Relaxed point defects in MoPt3Si4 (Pnma)

Each is one defect in a periodic cell, named by the atoms that it adds and removes. Nearby atoms may have rearranged, and its site needn't be the most stable one. Unless it was free, the lattice is the bulk crystal's, which may come from another functional.

In in place of one Si atom (InMo16Pt48Si63), relaxed in r2SCAN:
128
Lattice="5.5312 -6.9983 0 0 13.9967 0 0 0 24.4418" pbc="T T T"
Si 3.752 -2.624 0.473
Si 3.751 0.875 0.474
Si 3.752 4.374 0.473
Si 3.75 7.873 0.474
Pt 0.016 2.622 1.178
Pt 0.017 6.124 1.174
Pt 0.017 9.622 1.174
Pt 0.016 13.124 1.178
Pt 2.781 -0.876 1.809
Pt 2.781 2.625 1.809
Pt 2.782 6.122 1.809
Pt 2.782 9.625 1.809
Si 0.876 0.875 2.679
Si 0.877 4.374 2.672
Si 0.882 7.873 2.67
Si 0.877 11.372 2.672
Si 4.53 -0.873 3.548
Si 4.53 2.623 3.548
Si 4.531 -4.373 3.555
Si 4.531 6.123 3.555
Pt 2.772 -2.624 4.133
Pt 2.77 0.875 4.136
Pt 2.772 4.373 4.133
Pt 2.777 7.873 4.133
Mo 0.018 0.875 5.129
Mo 0.014 4.381 5.117
Mo 0.018 7.873 5.112
Mo 0.014 11.365 5.117
Si 1.823 -0.875 5.506
Si 1.823 2.625 5.506
Si 1.828 6.127 5.506
Si 1.828 9.619 5.506
Si 4.607 -4.372 6.698
Si 4.569 -0.852 6.665
Si 4.569 2.602 6.665
Si 4.607 6.121 6.698
Mo 2.784 -2.629 7.063
Mo 2.757 0.875 7.081
Mo 2.784 4.379 7.063
Mo 2.787 7.873 7.069
Pt 0.019 4.428 8.007
Pt 0.019 11.318 8.007
Pt 5.53 -6.124 8.082
Pt 5.527 0.875 8.058
Si 1.774 6.14 8.645
Si 1.774 9.606 8.645
Si 1.751 -0.893 8.664
Si 1.751 2.643 8.664
Si 3.643 -2.651 9.486
Si 3.643 4.4 9.486
Si 3.658 7.873 9.538
Si 3.652 0.875 9.552
Pt 5.475 -4.162 10.306
Pt 5.475 5.912 10.306
Pt 0.053 6.119 10.411
Pt 0.053 9.627 10.411
Pt 2.859 -0.963 11.006
Pt 2.859 2.713 11.006
Pt 2.773 6.144 11.046
Pt 2.773 9.602 11.046
In 1.013 0.875 11.648
Si 1.007 7.873 11.745
Si 1.017 4.372 11.767
Si 1.017 11.374 11.767
Si 4.537 -4.368 12.699
Si 4.562 -0.876 12.708
Si 4.562 2.625 12.708
Si 4.537 6.118 12.699
Pt 2.761 -2.624 13.421
Pt 2.761 4.373 13.421
Pt 2.753 7.873 13.429
Pt 2.852 0.875 13.525
Pt 0.043 7.873 14.043
Pt 5.481 -6.124 14.12
Pt 5.525 -2.63 14.054
Pt 5.525 4.38 14.054
Si 1.875 -0.865 14.922
Si 1.875 2.614 14.922
Si 1.891 6.12 14.921
Si 1.891 9.627 14.921
Si 3.761 -2.618 15.795
Si 3.791 0.875 15.818
Si 3.761 4.368 15.795
Si 3.756 7.873 15.811
Pt 5.518 -4.36 16.395
Pt 5.524 -0.876 16.382
Pt 5.524 2.626 16.382
Pt 5.518 6.11 16.395
Mo 2.749 -0.878 17.38
Mo 2.749 2.628 17.38
Mo 2.748 6.122 17.376
Mo 2.748 9.624 17.376
Si 0.934 0.875 17.747
Si 0.938 4.376 17.761
Si 0.935 7.873 17.751
Si 0.938 11.371 17.761
Si 3.697 -2.624 18.942
Si 3.692 0.875 18.942
Si 3.697 4.374 18.942
Si 3.697 7.873 18.94
Mo 5.506 -4.373 19.317
Mo 5.504 -0.873 19.316
Mo 5.504 2.623 19.316
Mo 5.506 6.123 19.317
Pt 2.749 -0.875 20.312
Pt 2.749 2.624 20.312
Pt 2.749 6.124 20.309
Pt 2.749 9.622 20.309
Si 0.99 0.875 20.888
Si 0.991 4.375 20.888
Si 0.991 7.873 20.888
Si 0.991 11.372 20.888
Si 4.645 -4.374 21.766
Si 4.645 -0.875 21.767
Si 4.645 2.625 21.767
Si 4.645 6.124 21.766
Pt 2.74 -2.624 22.632
Pt 2.739 0.875 22.634
Pt 2.74 4.373 22.632
Pt 2.74 7.873 22.633
Pt 5.504 -6.124 23.262
Pt 5.505 -2.625 23.262
Pt 5.505 0.875 23.26
Pt 5.505 4.374 23.262
Si 1.77 -0.874 23.967
Si 1.77 2.624 23.967
Si 1.772 6.123 23.967
Si 1.772 9.624 23.967

Bi in place of one Mo atom (BiMo15Pt48Si64), relaxed in r2SCAN:
128
Lattice="5.5312 -6.9983 0 0 13.9967 0 0 0 24.4418" pbc="T T T"
Si 3.718 -2.619 0.412
Si 3.724 0.875 0.44
Si 3.718 4.369 0.412
Si 3.725 7.873 0.455
Pt 5.518 -4.323 1.08
Pt 5.498 -0.865 1.146
Pt 5.498 2.615 1.146
Pt 5.518 6.072 1.08
Pt 2.763 -0.874 1.8
Pt 2.763 2.624 1.8
Pt 2.707 6.095 1.754
Pt 2.707 9.651 1.754
Si 1.058 0.875 2.349
Si 0.731 7.873 2.645
Si 0.867 4.426 2.673
Si 0.867 11.321 2.673
Si 4.471 -4.018 3.351
Si 4.471 5.767 3.351
Si 4.475 -0.85 3.588
Si 4.475 2.6 3.588
Pt 2.57 7.873 4.048
Pt 2.723 -2.585 4.172
Pt 2.706 0.875 4.156
Pt 2.723 4.334 4.172
Bi 5.206 -6.124 4.703
Mo 5.489 0.875 5.157
Mo 0.016 4.437 5.197
Mo 0.016 11.309 5.197
Si 1.843 6.157 5.54
Si 1.843 9.589 5.54
Si 1.808 -0.897 5.66
Si 1.808 2.646 5.66
Si 4.613 -0.86 6.741
Si 4.613 2.61 6.741
Si 4.753 -4.333 6.857
Si 4.753 6.083 6.857
Mo 2.842 -2.659 7.145
Mo 2.847 0.875 7.143
Mo 2.842 4.408 7.145
Mo 2.853 7.873 7.105
Pt 0.058 7.873 8.119
Pt 0.078 0.875 8.197
Pt 0.066 4.459 8.159
Pt 0.066 11.288 8.159
Si 1.804 -0.888 8.689
Si 1.804 2.637 8.689
Si 1.839 6.16 8.705
Si 1.839 9.586 8.705
Si 3.683 -2.625 9.586
Si 3.684 0.875 9.581
Si 3.683 4.374 9.586
Si 3.697 7.873 9.583
Pt 0.066 2.661 10.459
Pt 0.067 6.16 10.465
Pt 0.067 9.586 10.465
Pt 0.066 13.085 10.459
Pt 2.825 -0.879 11.071
Pt 2.825 2.628 11.071
Pt 2.832 6.127 11.078
Pt 2.832 9.619 11.078
Si 1.017 0.875 11.761
Si 1.028 4.396 11.784
Si 1.036 7.873 11.805
Si 1.028 11.35 11.784
Si 4.586 -4.362 12.726
Si 4.571 -0.866 12.727
Si 4.571 2.615 12.727
Si 4.586 6.112 12.726
Pt 2.782 -2.627 13.428
Pt 2.771 0.875 13.418
Pt 2.782 4.377 13.428
Pt 2.789 7.873 13.435
Pt 0.013 0.875 14.051
Pt 0.014 4.386 14.063
Pt 0.011 7.873 14.074
Pt 0.014 11.36 14.063
Si 1.9 -0.875 14.911
Si 1.9 2.624 14.911
Si 1.903 6.125 14.919
Si 1.903 9.621 14.919
Si 3.776 -2.623 15.794
Si 3.772 0.875 15.793
Si 3.776 4.372 15.794
Si 3.782 7.873 15.795
Pt 5.528 -4.372 16.366
Pt 5.527 -0.875 16.373
Pt 5.527 2.625 16.373
Pt 5.528 6.121 16.366
Mo 2.751 -0.875 17.357
Mo 2.751 2.624 17.357
Mo 2.753 6.122 17.359
Mo 2.753 9.624 17.359
Si 0.937 0.875 17.732
Si 0.94 4.374 17.738
Si 0.941 7.873 17.738
Si 0.94 11.372 17.738
Si 3.688 -2.624 18.924
Si 3.691 0.875 18.917
Si 3.688 4.374 18.924
Si 3.689 7.873 18.923
Mo 5.494 -4.375 19.289
Mo 5.495 -0.874 19.288
Mo 5.495 2.624 19.288
Mo 5.494 6.124 19.289
Pt 2.735 -0.873 20.282
Pt 2.735 2.622 20.282
Pt 2.737 6.126 20.284
Pt 2.737 9.621 20.284
Si 0.975 0.875 20.855
Si 0.972 4.375 20.853
Si 0.977 7.873 20.854
Si 0.972 11.372 20.853
Si 4.633 -4.376 21.735
Si 4.632 -0.869 21.723
Si 4.632 2.618 21.723
Si 4.633 6.125 21.735
Pt 2.719 -2.63 22.591
Pt 2.715 0.875 22.605
Pt 2.719 4.38 22.591
Pt 2.712 7.873 22.603
Pt 5.476 -6.124 23.231
Pt 5.481 -2.602 23.207
Pt 5.474 0.875 23.222
Pt 5.481 4.352 23.207
Si 1.758 -0.886 23.919
Si 1.758 2.636 23.919
Si 1.725 6.127 23.922
Si 1.725 9.619 23.922

Bi in place of one Pt atom (BiMo16Pt47Si64), relaxed in r2SCAN:
128
Lattice="5.5312 -6.9983 0 0 13.9967 0 0 0 24.4418" pbc="T T T"
Si 3.744 -2.647 0.492
Si 3.744 4.397 0.492
Si 3.737 7.873 0.484
Si 3.977 0.875 0.743
Pt 5.524 -4.384 1.236
Pt 0.039 6.074 1.201
Pt 5.524 6.133 1.236
Pt 0.039 9.673 1.201
Pt 2.774 6.148 1.839
Pt 2.774 9.598 1.839
Pt 2.79 -0.889 1.863
Pt 2.79 2.639 1.863
Si 0.865 0.875 2.729
Si 0.878 4.36 2.737
Si 0.887 7.873 2.703
Si 0.878 11.386 2.737
Si 4.521 -4.381 3.602
Si 4.533 -0.885 3.603
Si 4.533 2.634 3.603
Si 4.521 6.131 3.602
Pt 2.777 -2.64 4.173
Pt 2.778 0.875 4.158
Pt 2.777 4.389 4.173
Pt 2.776 7.873 4.176
Mo 0.024 0.875 5.166
Mo 0.018 4.369 5.164
Mo 0.024 7.873 5.153
Mo 0.018 11.377 5.164
Si 1.837 -0.874 5.534
Si 1.837 2.624 5.534
Si 1.828 6.125 5.549
Si 1.828 9.621 5.549
Si 4.602 -4.375 6.731
Si 4.601 -0.872 6.725
Si 4.601 2.622 6.725
Si 4.602 6.125 6.731
Mo 2.794 -2.624 7.098
Mo 2.789 0.875 7.096
Mo 2.794 4.374 7.098
Mo 2.792 7.873 7.102
Pt 0.018 0.875 8.094
Pt 0.018 4.376 8.09
Pt 0.017 7.873 8.087
Pt 0.018 11.37 8.09
Si 1.774 -0.876 8.667
Si 1.774 2.626 8.667
Si 1.777 6.123 8.67
Si 1.777 9.623 8.67
Si 3.652 -2.624 9.545
Si 3.65 0.875 9.542
Si 3.652 4.374 9.545
Si 3.652 7.873 9.548
Pt 0.023 2.626 10.405
Pt 0.022 6.124 10.405
Pt 0.022 9.622 10.405
Pt 0.023 13.12 10.405
Pt 2.788 -0.875 11.036
Pt 2.788 2.625 11.036
Pt 2.788 6.124 11.038
Pt 2.788 9.622 11.038
Si 0.991 0.875 11.738
Si 0.991 4.375 11.738
Si 0.991 7.873 11.737
Si 0.991 11.371 11.738
Si 4.546 -4.373 12.685
Si 4.544 -0.874 12.683
Si 4.544 2.623 12.683
Si 4.546 6.123 12.685
Pt 2.747 -2.626 13.387
Pt 2.748 0.875 13.388
Pt 2.747 4.376 13.387
Pt 2.747 7.873 13.388
Pt 5.512 -6.124 14.019
Pt 5.513 -2.621 14.017
Pt 5.513 0.875 14.016
Pt 5.513 4.37 14.017
Si 1.883 -0.876 14.878
Si 1.883 2.626 14.878
Si 1.883 6.125 14.879
Si 1.883 9.622 14.879
Si 3.761 -2.62 15.753
Si 3.762 0.875 15.754
Si 3.761 4.37 15.753
Si 3.759 7.873 15.753
Pt 5.514 -4.371 16.331
Pt 5.518 -0.868 16.336
Pt 5.518 2.618 16.336
Pt 5.514 6.12 16.331
Mo 2.737 -0.871 17.323
Mo 2.737 2.621 17.323
Mo 2.745 6.123 17.324
Mo 2.745 9.623 17.324
Si 0.93 0.875 17.689
Si 0.936 4.379 17.687
Si 0.93 7.873 17.712
Si 0.936 11.367 17.687
Si 3.697 -2.621 18.874
Si 3.698 0.875 18.889
Si 3.697 4.37 18.874
Si 3.677 7.873 18.892
Mo 5.493 -4.358 19.251
Mo 5.508 -0.883 19.28
Mo 5.508 2.633 19.28
Mo 5.493 6.108 19.251
Pt 2.77 -0.889 20.279
Pt 2.77 2.639 20.279
Pt 2.745 6.116 20.254
Pt 2.745 9.63 20.254
Si 0.764 0.875 20.78
Si 1.02 4.344 20.849
Si 1.007 7.873 20.848
Si 1.02 11.402 20.849
Si 4.61 -4.353 21.739
Si 4.783 -0.983 21.693
Si 4.783 2.732 21.693
Si 4.61 6.102 21.739
Pt 2.763 -2.663 22.601
Bi 2.747 0.875 22.618
Pt 2.763 4.413 22.601
Pt 2.703 7.873 22.613
Pt 5.406 -6.124 23.197
Pt 5.511 -2.665 23.285
Pt 5.511 4.415 23.285
Pt 0.004 7.873 23.253
Si 1.778 6.126 23.974
Si 1.778 9.621 23.974
Si 1.73 -1.059 24.099
Si 1.73 2.808 24.099

Bi in place of one Si atom (BiMo16Pt48Si63), relaxed in r2SCAN:
128
Lattice="5.5312 -6.9983 0 0 13.9967 0 0 0 24.4418" pbc="T T T"
Si 3.744 -2.63 0.404
Si 3.744 4.382 0.404
Si 3.772 0.876 0.465
Si 3.763 7.874 0.459
Pt 5.497 -4.176 1.026
Pt 5.498 5.927 1.027
Pt 0.065 6.151 1.177
Pt 0.065 9.597 1.177
Pt 2.862 -0.941 1.778
Pt 2.862 2.694 1.778
Pt 2.794 6.124 1.818
Pt 2.793 9.625 1.818
Bi 0.889 0.876 2.608
Si 0.875 4.38 2.682
Si 0.908 7.874 2.693
Si 0.874 11.366 2.682
Si 4.576 -0.871 3.57
Si 4.575 2.622 3.57
Si 4.409 -4.289 3.661
Si 4.409 6.04 3.662
Pt 2.749 -2.564 4.164
Pt 2.749 4.316 4.164
Pt 2.792 7.874 4.161
Pt 2.905 0.874 4.3
Mo 5.527 -6.123 5.23
Mo 0.018 4.383 5.164
Mo 0.068 7.874 5.165
Mo 0.017 11.365 5.164
Si 1.85 6.111 5.538
Si 1.85 9.637 5.538
Si 1.807 -0.86 5.604
Si 1.808 2.61 5.603
Si 4.613 -0.871 6.733
Si 4.612 2.622 6.733
Si 4.606 -4.366 6.761
Si 4.606 6.117 6.762
Mo 2.794 -2.617 7.117
Mo 2.794 4.368 7.117
Mo 2.798 7.874 7.106
Mo 2.797 0.875 7.155
Pt 0.016 0.876 8.125
Pt 0.022 4.379 8.106
Pt 0.027 7.874 8.103
Pt 0.022 11.368 8.107
Si 1.781 -0.878 8.702
Si 1.781 2.63 8.702
Si 1.778 6.126 8.682
Si 1.778 9.621 8.682
Si 3.655 -2.622 9.565
Si 3.663 0.876 9.576
Si 3.655 4.374 9.565
Si 3.645 7.874 9.563
Pt 0.025 2.627 10.429
Pt 0.024 6.125 10.424
Pt 0.024 9.623 10.425
Pt 0.025 13.121 10.429
Pt 2.791 -0.877 11.065
Pt 2.791 2.628 11.065
Pt 2.789 6.125 11.054
Pt 2.789 9.623 11.054
Si 0.994 0.876 11.761
Si 0.993 4.376 11.761
Si 0.992 7.874 11.759
Si 0.993 11.373 11.761
Si 4.544 -4.374 12.707
Si 4.548 -0.875 12.709
Si 4.548 2.627 12.708
Si 4.544 6.126 12.707
Pt 2.749 -2.627 13.411
Pt 2.749 0.876 13.411
Pt 2.749 4.379 13.411
Pt 2.748 7.874 13.408
Pt 5.513 -6.122 14.04
Pt 5.514 -2.625 14.04
Pt 5.514 0.876 14.038
Pt 5.514 4.377 14.04
Si 1.884 -0.875 14.901
Si 1.884 2.627 14.901
Si 1.886 6.126 14.902
Si 1.886 9.623 14.902
Si 3.76 -2.624 15.779
Si 3.76 0.876 15.779
Si 3.76 4.376 15.779
Si 3.761 7.875 15.779
Pt 5.516 -4.372 16.356
Pt 5.516 -0.874 16.351
Pt 5.516 2.626 16.351
Pt 5.516 6.125 16.356
Mo 2.741 -0.875 17.348
Mo 2.741 2.627 17.348
Mo 2.743 6.125 17.349
Mo 2.743 9.624 17.349
Si 0.931 0.876 17.722
Si 0.931 4.376 17.72
Si 0.933 7.875 17.714
Si 0.931 11.373 17.72
Si 3.698 -2.623 18.91
Si 3.69 0.876 18.906
Si 3.698 4.375 18.91
Si 3.701 7.875 18.908
Mo 5.508 -4.371 19.284
Mo 5.505 -0.866 19.275
Mo 5.505 2.618 19.275
Mo 5.508 6.124 19.284
Pt 2.745 -0.873 20.277
Pt 2.745 2.626 20.277
Pt 2.753 6.128 20.281
Pt 2.753 9.621 20.281
Si 0.993 4.387 20.841
Si 0.999 7.875 20.847
Si 0.993 11.362 20.841
Si 0.988 0.876 20.863
Si 4.655 -4.364 21.73
Si 4.647 -0.839 21.709
Si 4.647 2.591 21.709
Si 4.655 6.116 21.73
Pt 2.743 -2.628 22.599
Pt 2.738 0.876 22.609
Pt 2.743 4.38 22.598
Pt 2.733 7.875 22.611
Pt 5.484 -6.123 23.231
Pt 5.51 -2.554 23.174
Pt 5.51 0.876 23.231
Pt 5.51 4.306 23.173
Si 1.776 -0.882 23.931
Si 1.776 2.635 23.931
Si 1.788 6.131 23.947
Si 1.788 9.618 23.947

Ga in place of one Mo atom (GaMo15Pt48Si64), relaxed in r2SCAN:
128
Lattice="5.5312 -6.9983 0 0 13.9967 0 0 0 24.4418" pbc="T T T"
Si 3.677 -2.602 0.461
Si 3.674 0.875 0.467
Si 3.677 4.351 0.461
Si 3.679 7.873 0.48
Pt 5.471 -4.343 1.142
Pt 5.471 6.093 1.142
Pt 5.453 -0.872 1.159
Pt 5.453 2.621 1.159
Pt 2.694 -0.849 1.842
Pt 2.694 2.598 1.842
Pt 2.677 6.085 1.783
Pt 2.677 9.661 1.783
Si 0.823 0.875 2.601
Si 0.817 4.413 2.693
Si 0.696 7.873 2.651
Si 0.817 11.334 2.693
Si 4.447 -4.159 3.448
Si 4.447 5.908 3.448
Si 4.419 -0.843 3.585
Si 4.419 2.593 3.585
Pt 2.563 7.873 4.042
Pt 2.704 -2.589 4.18
Pt 2.556 0.875 4.236
Pt 2.704 4.338 4.18
Ga 4.972 -6.124 4.693
Mo 5.446 0.875 5.128
Mo 5.514 -2.552 5.168
Mo 5.514 4.302 5.168
Si 1.819 6.158 5.523
Si 1.819 9.588 5.523
Si 1.739 -0.884 5.668
Si 1.739 2.634 5.668
Si 4.829 -4.385 6.73
Si 4.633 -0.86 6.735
Si 4.633 2.609 6.735
Si 4.829 6.134 6.73
Mo 2.965 7.873 7.017
Mo 2.897 -2.67 7.098
Mo 2.883 0.875 7.143
Mo 2.897 4.42 7.098
Pt 0.145 0.875 8.144
Pt 0.11 4.424 8.106
Pt 0.127 7.873 8.082
Pt 0.11 11.322 8.106
Si 1.871 -0.902 8.671
Si 1.871 2.652 8.671
Si 1.897 6.16 8.656
Si 1.897 9.586 8.656
Si 3.762 7.873 9.537
Si 3.74 -2.635 9.551
Si 3.747 0.875 9.56
Si 3.74 4.384 9.551
Pt 0.119 2.654 10.428
Pt 0.122 6.153 10.426
Pt 0.122 9.593 10.426
Pt 0.119 13.093 10.428
Pt 2.879 -0.886 11.049
Pt 2.879 2.636 11.049
Pt 2.881 6.134 11.044
Pt 2.881 9.612 11.044
Si 1.067 0.875 11.744
Si 1.074 4.393 11.759
Si 1.079 7.873 11.776
Si 1.074 11.353 11.759
Si 4.624 -4.368 12.702
Si 4.616 -0.87 12.703
Si 4.616 2.62 12.703
Si 4.624 6.118 12.702
Pt 2.816 -2.633 13.415
Pt 2.81 0.875 13.405
Pt 2.816 4.383 13.415
Pt 2.822 7.873 13.42
Pt 0.048 0.875 14.039
Pt 0.046 4.381 14.045
Pt 0.046 11.365 14.045
Pt 0.043 7.873 14.052
Si 1.925 -0.875 14.902
Si 1.925 2.625 14.902
Si 1.927 6.127 14.912
Si 1.927 9.62 14.912
Si 3.803 -2.624 15.786
Si 3.801 0.875 15.783
Si 3.803 4.374 15.786
Si 3.808 7.873 15.788
Pt 0.017 2.627 16.364
Pt 0.015 6.123 16.368
Pt 0.015 9.624 16.368
Pt 0.017 13.119 16.364
Mo 2.768 -0.875 17.353
Mo 2.768 2.624 17.353
Mo 2.77 6.123 17.359
Mo 2.77 9.623 17.359
Si 0.948 0.875 17.741
Si 0.95 4.374 17.746
Si 0.95 7.873 17.744
Si 0.95 11.373 17.746
Si 3.681 -2.624 18.934
Si 3.685 0.875 18.925
Si 3.681 4.373 18.934
Si 3.678 7.873 18.937
Mo 5.482 -4.376 19.298
Mo 5.485 -0.875 19.296
Mo 5.485 2.625 19.296
Mo 5.482 6.125 19.298
Pt 2.723 -0.871 20.29
Pt 2.723 2.621 20.29
Pt 2.725 6.122 20.299
Pt 2.725 9.625 20.299
Si 0.952 0.875 20.873
Si 0.951 4.372 20.872
Si 0.955 7.873 20.871
Si 0.951 11.375 20.872
Si 4.61 -0.871 21.739
Si 4.61 2.621 21.739
Si 4.61 -4.376 21.755
Si 4.61 6.126 21.755
Pt 2.678 -2.614 22.627
Pt 2.679 0.875 22.625
Pt 2.678 4.364 22.627
Pt 2.676 7.873 22.629
Pt 5.437 -2.612 23.236
Pt 5.436 0.875 23.242
Pt 5.437 4.361 23.236
Pt 5.439 -6.124 23.262
Si 1.692 6.119 23.948
Si 1.692 9.627 23.948
Si 1.707 -0.87 23.964
Si 1.707 2.62 23.964

Ga in place of one Pt atom (GaMo16Pt47Si64), relaxed in r2SCAN:
128
Lattice="5.5312 -6.9983 0 0 13.9967 0 0 0 24.4418" pbc="T T T"
Si 3.749 -2.628 0.483
Si 3.73 0.873 0.468
Si 3.749 4.379 0.483
Si 3.745 7.874 0.466
Pt 0.008 2.621 1.196
Pt 0.018 6.13 1.178
Pt 0.017 9.617 1.179
Pt 0.007 13.125 1.195
Pt 2.777 -0.88 1.83
Pt 2.778 2.629 1.828
Pt 2.778 6.136 1.818
Pt 2.778 9.612 1.818
Si 0.873 0.875 2.702
Si 0.878 4.375 2.683
Si 0.872 7.874 2.688
Si 0.878 11.372 2.683
Si 4.522 -4.377 3.573
Si 4.527 -0.873 3.561
Si 4.527 2.624 3.561
Si 4.521 6.128 3.573
Pt 2.773 0.876 4.149
Pt 2.769 4.384 4.149
Pt 2.769 -2.633 4.15
Pt 2.769 7.874 4.151
Mo 0.016 0.876 5.144
Mo 0.012 4.374 5.134
Mo 0.017 7.874 5.138
Mo 0.012 11.374 5.134
Si 1.831 -0.876 5.519
Si 1.831 2.627 5.519
Si 1.825 6.125 5.528
Si 1.825 9.622 5.528
Si 4.601 -4.373 6.71
Si 4.599 -0.874 6.708
Si 4.599 2.625 6.708
Si 4.601 6.124 6.71
Mo 2.791 -2.624 7.087
Mo 2.788 0.876 7.085
Mo 2.791 4.376 7.087
Mo 2.79 7.874 7.088
Pt 0.015 0.876 8.081
Pt 0.015 4.376 8.078
Pt 0.014 7.874 8.079
Pt 0.015 11.372 8.078
Si 1.773 -0.875 8.662
Si 1.773 2.626 8.662
Si 1.774 6.125 8.663
Si 1.774 9.624 8.663
Si 3.653 -2.624 9.541
Si 3.651 0.876 9.54
Si 3.653 4.376 9.541
Si 3.653 7.874 9.541
Pt 0.028 2.626 10.408
Pt 0.027 6.123 10.408
Pt 0.027 9.625 10.408
Pt 0.028 13.123 10.408
Pt 2.794 -0.874 11.041
Pt 2.794 2.626 11.041
Pt 2.793 6.126 11.041
Pt 2.793 9.622 11.041
Si 0.998 0.876 11.748
Si 0.997 4.375 11.748
Si 0.995 7.874 11.747
Si 0.997 11.373 11.748
Si 4.547 -4.374 12.694
Si 4.546 -0.874 12.694
Si 4.546 2.626 12.694
Si 4.547 6.126 12.694
Pt 2.748 -2.627 13.406
Pt 2.75 0.876 13.407
Pt 2.748 4.379 13.405
Pt 2.748 7.874 13.406
Pt 5.514 -6.122 14.035
Pt 5.513 -2.624 14.033
Pt 5.514 0.876 14.03
Pt 5.513 4.376 14.033
Si 1.887 -0.876 14.903
Si 1.887 2.628 14.903
Si 1.891 6.125 14.905
Si 1.891 9.623 14.905
Si 3.77 -2.621 15.783
Si 3.772 0.876 15.778
Si 3.77 4.373 15.783
Si 3.764 7.874 15.781
Pt 5.522 -4.374 16.362
Pt 5.526 -0.872 16.359
Pt 5.526 2.624 16.359
Pt 5.522 6.126 16.362
Mo 2.746 -0.871 17.356
Mo 2.746 2.623 17.356
Mo 2.751 6.12 17.361
Mo 2.751 9.629 17.361
Si 0.937 0.876 17.731
Si 0.937 4.372 17.725
Si 0.941 7.875 17.729
Si 0.938 11.377 17.725
Si 3.735 0.876 18.891
Si 3.682 4.359 18.949
Si 3.696 7.875 18.923
Si 3.682 -2.606 18.95
Mo 5.507 -4.363 19.298
Mo 5.516 -0.884 19.302
Mo 5.516 2.636 19.302
Mo 5.507 6.115 19.298
Pt 2.768 2.55 20.35
Pt 2.755 6.124 20.304
Pt 2.755 9.627 20.304
Pt 2.768 -0.796 20.35
Si 0.887 0.876 20.865
Si 1.03 4.35 20.872
Si 1.006 7.874 20.872
Si 1.03 11.4 20.872
Si 4.743 -0.942 21.725
Si 4.745 2.693 21.724
Si 4.637 -4.363 21.768
Si 4.636 6.112 21.768
Ga 2.853 0.879 22.506
Pt 2.749 -2.592 22.631
Pt 2.749 4.35 22.63
Pt 2.732 7.877 22.648
Pt 5.519 -6.125 23.222
Pt 5.469 0.875 23.207
Pt 5.509 -2.641 23.275
Pt 5.509 4.389 23.276
Si 1.762 -0.86 23.991
Si 1.762 2.614 23.99
Si 1.774 6.109 23.966
Si 1.774 9.642 23.966

Ga in place of one Si atom (GaMo16Pt48Si63), relaxed in r2SCAN:
128
Lattice="5.5312 -6.9983 0 0 13.9967 0 0 0 24.4418" pbc="T T T"
Si 3.755 -2.624 0.474
Si 3.755 0.875 0.474
Si 3.755 4.374 0.474
Si 3.755 7.873 0.475
Pt 0.021 2.624 1.182
Pt 0.021 6.124 1.181
Pt 0.021 9.623 1.181
Pt 0.021 13.123 1.182
Pt 2.786 -0.875 1.812
Pt 2.786 2.625 1.812
Pt 2.786 6.123 1.813
Pt 2.786 9.624 1.813
Si 0.88 0.875 2.683
Si 0.881 4.374 2.681
Si 0.883 7.873 2.68
Si 0.881 11.372 2.681
Si 4.533 -4.373 3.562
Si 4.533 -0.874 3.559
Si 4.533 2.624 3.559
Si 4.533 6.123 3.562
Pt 2.775 -2.624 4.142
Pt 2.774 0.875 4.142
Pt 2.775 4.374 4.142
Pt 2.778 7.873 4.142
Mo 0.021 0.875 5.136
Mo 0.019 4.378 5.131
Mo 0.021 7.873 5.129
Mo 0.019 11.369 5.131
Si 1.829 -0.875 5.516
Si 1.829 2.625 5.516
Si 1.832 6.125 5.517
Si 1.832 9.621 5.517
Si 4.604 -4.372 6.706
Si 4.585 -0.864 6.691
Si 4.585 2.613 6.691
Si 4.604 6.122 6.706
Mo 2.786 -2.626 7.08
Mo 2.773 0.875 7.085
Mo 2.786 4.376 7.08
Mo 2.787 7.873 7.081
Pt 0.017 4.401 8.047
Pt 0.017 11.345 8.047
Pt 0.007 0.875 8.08
Pt 0.004 7.873 8.072
Si 1.763 -0.881 8.671
Si 1.763 2.631 8.671
Si 1.775 6.132 8.659
Si 1.775 9.615 8.659
Si 3.654 -2.635 9.526
Si 3.644 0.875 9.548
Si 3.654 4.385 9.526
Si 3.663 7.873 9.545
Pt 5.515 -4.278 10.361
Pt 5.515 6.028 10.361
Pt 0.035 6.122 10.411
Pt 0.035 9.624 10.411
Pt 2.809 -0.907 11.022
Pt 2.809 2.657 11.022
Pt 2.783 6.134 11.044
Pt 2.783 9.612 11.044
Ga 1.004 0.875 11.7
Si 1 7.873 11.749
Si 1.002 4.37 11.755
Si 1.002 11.376 11.755
Si 4.561 -4.384 12.684
Si 4.541 -0.872 12.699
Si 4.541 2.622 12.699
Si 4.561 6.134 12.684
Pt 2.75 -2.623 13.41
Pt 2.75 4.373 13.41
Pt 2.753 7.873 13.416
Pt 2.785 0.875 13.452
Pt 5.514 -2.627 14.039
Pt 5.514 4.377 14.039
Pt 0.008 7.873 14.037
Pt 5.5 -6.124 14.075
Si 1.873 -0.867 14.903
Si 1.873 2.617 14.903
Si 1.886 6.122 14.907
Si 1.886 9.624 14.907
Si 3.759 -2.62 15.782
Si 3.767 0.875 15.786
Si 3.759 4.37 15.782
Si 3.763 7.873 15.792
Pt 5.517 -4.365 16.378
Pt 5.52 -0.875 16.37
Pt 5.52 2.624 16.37
Pt 5.517 6.115 16.378
Mo 2.745 -0.876 17.364
Mo 2.745 2.626 17.364
Mo 2.746 6.122 17.363
Mo 2.746 9.624 17.363
Si 0.931 0.875 17.736
Si 0.933 4.376 17.745
Si 0.933 7.873 17.739
Si 0.933 11.37 17.745
Si 3.697 -2.624 18.929
Si 3.694 0.875 18.927
Si 3.697 4.373 18.929
Si 3.696 7.873 18.929
Mo 5.507 -4.374 19.308
Mo 5.507 -0.873 19.308
Mo 5.507 2.622 19.308
Mo 5.507 6.124 19.308
Pt 2.751 -0.875 20.302
Pt 2.751 2.624 20.302
Pt 2.751 6.123 20.302
Pt 2.751 9.623 20.302
Si 0.994 0.875 20.882
Si 0.993 4.374 20.881
Si 0.995 7.873 20.882
Si 0.993 11.372 20.881
Si 4.646 -4.374 21.761
Si 4.646 -0.875 21.761
Si 4.646 2.624 21.761
Si 4.646 6.123 21.761
Pt 2.741 -2.624 22.63
Pt 2.741 0.875 22.631
Pt 2.741 4.374 22.63
Pt 2.741 7.873 22.631
Pt 5.506 -6.124 23.26
Pt 5.506 -2.624 23.26
Pt 5.506 0.875 23.259
Pt 5.506 4.374 23.26
Si 1.772 -0.875 23.968
Si 1.772 2.624 23.968
Si 1.773 6.123 23.968
Si 1.773 9.623 23.968
